Relaxed crystal structures

AgTe3I (Pmna), relaxed in r2SCAN+rVV10:
{"group": "Pmna", "cell": {"a": 16.314, "b": 4.724, "c": 8.851}, "sites": [["Ag", "4g", 0.25, 0.2976, 0.25], ["Te", "4h", 0, 0.3675, 0.2168], ["Te", "8i", 0.1257, 0.3563, 0.6379], ["I", "4e", 0.1745, 0, 0]]}

AgAlTe2 (P41212), relaxed in r2SCAN+rVV10:
{"group": "P4_12_12", "cell": {"a": 7.476, "c": 9.065}, "sites": [["Ag", "4a", 0.8268, 0.8268, 0], ["Al", "4a", 0.1756, 0.1756, 0], ["Te", "8b", 0.322, 0.2957, 0.7591]]}

Hg2TeI2 (P41212), relaxed in r2SCAN+rVV10:
{"group": "P4_12_12", "cell": {"a": 8.328, "c": 10.806}, "sites": [["Te", "4a", 0.2876, 0.2876, 0], ["Hg", "8b", 0.2019, 0.124, 0.2162], ["I", "8b", 0.2483, -0.0135, 0.6107]]}

IrTeI (P42/mmc), relaxed in r2SCAN+rVV10:
{"group": "P4_2/mmc", "cell": {"a": 8.061, "c": 5.294}, "sites": [["Ir", "4j", 0.2522, 0, 0], ["Te", "4l", 0.205, 0, 0.5], ["I", "4k", 0.23, 0.5, 0.5]]}

AgAl3Te5 (P-4), relaxed in r2SCAN+rVV10:
{"group": "P-4", "cell": {"a": 9.255, "c": 6.456}, "sites": [["Al", "1a", 0, 0, 0], ["Al", "1d", 0.5, 0.5, 0.5], ["Al", "4h", 0.1969, 0.3903, 0.0111], ["Te", "4h", 0.1091, 0.1957, 0.2624], ["Te", "4h", 0.3949, 0.2944, 0.7386], ["Te", "2g", 0, 0.5, 0.7767], ["Ag", "2g", 0, 0.5, 0.3507]]}
